Relaxed structures from a DFT study of SiHMe3 adsorbed on Si(100)-(2×1), with one Cl on each dimer atom

They can include metastable forms and reference structures, such as a clean host or a free molecule. Learned potentials proposed many of the starting structures, and made any amorphous part.

A slab (C3Cl8H26Si57), relaxed in r2SCAN+rVV10 with the first 32 atoms held:
94
Lattice="10.8715 0 0 0 10.8715 0 0 0 32" pbc="T T F"
H 0.805 0.805 5.004
H 6.24 0.804 5
H 1.913 1.913 5.004
H 7.35 1.914 5
H 3.523 3.523 5.004
H 8.958 3.522 5
H 4.63 4.63 5.004
H 10.068 4.632 5
H 0.804 6.24 5
H 6.241 6.241 5.004
H 7.348 7.348 5.004
H 1.914 7.35 5
H 3.522 8.958 5
H 8.959 8.959 5.004
H 4.632 10.068 5
H 10.066 10.066 5.004
Si 0 0 5.927
Si 5.436 0 5.927
Si 2.718 2.718 5.927
Si 8.154 2.718 5.927
Si 0 5.436 5.927
Si 5.436 5.436 5.927
Si 2.718 8.154 5.927
Si 8.154 8.154 5.927
Si 4.077 1.359 7.286
Si 9.513 1.359 7.286
Si 1.359 4.077 7.286
Si 6.795 4.077 7.286
Si 4.077 6.795 7.286
Si 9.513 6.795 7.286
Si 1.359 9.513 7.286
Si 6.795 9.513 7.286
Si 8.133 0.021 8.643
Si 5.457 2.697 8.643
Si 10.85 2.74 8.642
Si 8.176 5.414 8.642
Si 2.696 5.458 8.643
Si 0.022 8.132 8.643
Si 5.414 8.176 8.642
Si 2.74 10.85 8.642
Si 1.36 1.359 9.921
Si 4.076 4.078 9.924
Si 6.795 6.795 9.921
Si 9.514 9.512 9.924
Si 6.795 1.359 10.077
Si 9.513 4.078 10.076
Si 1.359 6.795 10.079
Si 4.076 9.512 10.076
Si 0.004 0 11.244
Si 2.716 2.718 11.244
Si 5.436 5.438 11.245
Si 8.155 8.151 11.244
Si 5.435 0 11.472
Si 8.154 2.72 11.472
Si 0 5.435 11.476
Si 2.719 8.155 11.476
Si 9.582 1.296 12.72
Si 4.01 1.424 12.723
Si 1.423 4.01 12.728
Si 6.73 4.144 12.723
Si 4.144 6.731 12.728
Si 9.447 6.858 12.728
Si 6.858 9.444 12.72
Si 1.296 9.579 12.729
Si 2.218 0.504 13.944
Si 0.503 2.213 13.943
Si 4.932 3.222 13.931
Si 3.222 4.933 13.937
Si 7.65 5.937 13.944
Si 5.942 7.651 13.943
Si 10.368 8.657 13.937
Si 8.659 10.367 13.921
Cl 2.728 0.015 15.878
Cl 5.428 2.723 15.864
Cl 10.864 2.705 15.876
Cl 2.728 5.426 15.874
Cl 8.14 5.426 15.876
Cl 5.451 8.16 15.877
Cl 10.851 8.175 15.879
Cl 8.16 10.868 15.857
H 8.09 2.459 17.538
H 5.857 0.165 17.684
H 7.048 3.518 18.489
H 4.838 1.258 18.622
C 7.803 2.732 18.557
C 5.643 0.522 18.695
H 8.834 10.468 18.691
H 8.682 3.157 19.047
H 5.266 10.547 19.273
Si 7.165 1.25 19.509
C 8.505 10.827 19.669
H 9.38 0.357 20.185
H 8.154 9.963 20.237
H 6.784 1.706 20.878

A slab (C3Cl8H26Si57), relaxed in r2SCAN+rVV10 with the first 32 atoms held:
94
Lattice="10.8715 0 0 0 10.8715 0 0 0 32" pbc="T T F"
H 0.805 0.805 5.004
H 6.24 0.804 5
H 1.913 1.913 5.004
H 7.35 1.914 5
H 3.523 3.523 5.004
H 8.958 3.522 5
H 4.63 4.63 5.004
H 10.068 4.632 5
H 0.804 6.24 5
H 6.241 6.241 5.004
H 7.348 7.348 5.004
H 1.914 7.35 5
H 3.522 8.958 5
H 8.959 8.959 5.004
H 4.632 10.068 5
H 10.066 10.066 5.004
Si 0 0 5.927
Si 5.436 0 5.927
Si 2.718 2.718 5.927
Si 8.154 2.718 5.927
Si 0 5.436 5.927
Si 5.436 5.436 5.927
Si 2.718 8.154 5.927
Si 8.154 8.154 5.927
Si 4.077 1.359 7.286
Si 9.513 1.359 7.286
Si 1.359 4.077 7.286
Si 6.795 4.077 7.286
Si 4.077 6.795 7.286
Si 9.513 6.795 7.286
Si 1.359 9.513 7.286
Si 6.795 9.513 7.286
Si 8.132 0.022 8.643
Si 5.458 2.696 8.642
Si 10.851 2.74 8.643
Si 8.176 5.414 8.642
Si 2.696 5.458 8.643
Si 0.023 8.132 8.642
Si 5.414 8.176 8.643
Si 2.74 10.85 8.642
Si 1.361 1.359 9.922
Si 4.078 4.077 9.922
Si 6.795 6.793 9.921
Si 9.513 9.511 9.922
Si 6.793 1.359 10.076
Si 9.513 4.078 10.076
Si 1.359 6.796 10.078
Si 4.076 9.512 10.077
Si 2.721 2.717 11.245
Si 5.436 5.435 11.245
Si 8.155 8.149 11.242
Si 0.002 10.87 11.243
Si 5.433 0 11.473
Si 8.152 2.72 11.47
Si 0 5.437 11.473
Si 2.718 8.154 11.477
Si 9.578 1.296 12.716
Si 4.011 1.424 12.731
Si 1.427 4.013 12.72
Si 6.729 4.142 12.725
Si 4.144 6.729 12.727
Si 9.447 6.859 12.729
Si 6.858 9.443 12.717
Si 1.293 9.579 12.729
Si 2.21 0.507 13.944
Si 0.5 2.219 13.929
Si 4.935 3.221 13.942
Si 3.222 4.931 13.939
Si 7.652 5.935 13.943
Si 5.943 7.649 13.94
Si 10.365 8.66 13.939
Si 8.654 10.37 13.92
Cl 8.132 10.87 15.85
Cl 2.689 0.025 15.886
Cl 5.437 2.73 15.878
Cl 10.854 2.733 15.853
Cl 2.72 5.431 15.871
Cl 8.145 5.424 15.875
Cl 5.445 8.154 15.872
Cl 10.844 8.183 15.883
H 8.273 2.341 17.601
H 10.562 0.104 17.728
C 8.527 2.592 18.634
H 9.253 3.409 18.608
C 10.763 0.457 18.743
H 0.663 1.227 18.678
H 7.636 10.265 18.673
H 7.623 2.969 19.117
H 0.304 10.491 19.31
Si 9.208 1.109 19.556
C 7.918 10.63 19.664
H 7.011 0.114 20.158
H 8.292 9.776 20.234
H 9.549 1.546 20.942

A slab (C3Cl8H26Si57), relaxed in r2SCAN+rVV10 with the first 32 atoms held:
94
Lattice="10.8715 0 0 0 10.8715 0 0 0 32" pbc="T T F"
H 0.805 0.805 5.004
H 6.24 0.804 5
H 1.913 1.913 5.004
H 7.35 1.914 5
H 3.523 3.523 5.004
H 8.958 3.522 5
H 4.63 4.63 5.004
H 10.068 4.632 5
H 0.804 6.24 5
H 6.241 6.241 5.004
H 7.348 7.348 5.004
H 1.914 7.35 5
H 3.522 8.958 5
H 8.959 8.959 5.004
H 4.632 10.068 5
H 10.066 10.066 5.004
Si 0 0 5.927
Si 5.436 0 5.927
Si 2.718 2.718 5.927
Si 8.154 2.718 5.927
Si 0 5.436 5.927
Si 5.436 5.436 5.927
Si 2.718 8.154 5.927
Si 8.154 8.154 5.927
Si 4.077 1.359 7.286
Si 9.513 1.359 7.286
Si 1.359 4.077 7.286
Si 6.795 4.077 7.286
Si 4.077 6.795 7.286
Si 9.513 6.795 7.286
Si 1.359 9.513 7.286
Si 6.795 9.513 7.286
Si 8.132 0.022 8.643
Si 5.458 2.696 8.643
Si 10.85 2.74 8.642
Si 8.176 5.414 8.642
Si 2.697 5.457 8.643
Si 0.021 8.133 8.643
Si 5.414 8.175 8.642
Si 2.74 10.85 8.642
Si 1.359 1.36 9.921
Si 4.078 4.077 9.924
Si 6.795 6.795 9.921
Si 9.512 9.514 9.923
Si 6.795 1.359 10.079
Si 9.513 4.077 10.076
Si 1.359 6.795 10.077
Si 4.077 9.512 10.076
Si 0 0.003 11.243
Si 2.718 2.716 11.245
Si 5.438 5.436 11.245
Si 8.151 8.154 11.244
Si 8.155 2.72 11.474
Si 0 5.436 11.473
Si 2.719 8.154 11.473
Si 5.435 10.87 11.474
Si 9.579 1.297 12.726
Si 4.011 1.421 12.726
Si 1.424 4.01 12.724
Si 6.733 4.144 12.726
Si 4.144 6.73 12.725
Si 9.445 6.86 12.722
Si 6.858 9.446 12.726
Si 1.294 9.581 12.722
Si 2.214 0.502 13.943
Si 0.505 2.216 13.943
Si 4.937 3.217 13.934
Si 3.227 4.927 13.931
Si 7.653 5.94 13.943
Si 5.938 7.649 13.943
Si 10.365 8.661 13.927
Si 8.655 10.371 13.934
Cl 0.012 2.725 15.877
Cl 5.43 2.725 15.871
Cl 2.749 5.402 15.876
Cl 8.165 5.451 15.876
Cl 5.43 8.143 15.876
Cl 10.859 8.169 15.864
Cl 2.703 10.864 15.876
Cl 8.165 10.862 15.873
H 0.226 5.621 17.494
H 2.535 7.883 17.504
C 0.101 5.84 18.556
H 10.191 6.598 18.649
C 2.318 8.005 18.567
H 1.58 8.806 18.664
H 10.611 4.93 19.042
H 3.236 8.339 19.057
H 2.732 5.36 19.155
Si 1.698 6.419 19.347
C 1.436 6.679 21.18
H 0.683 7.451 21.358
H 1.095 5.764 21.668
H 2.358 6.995 21.673
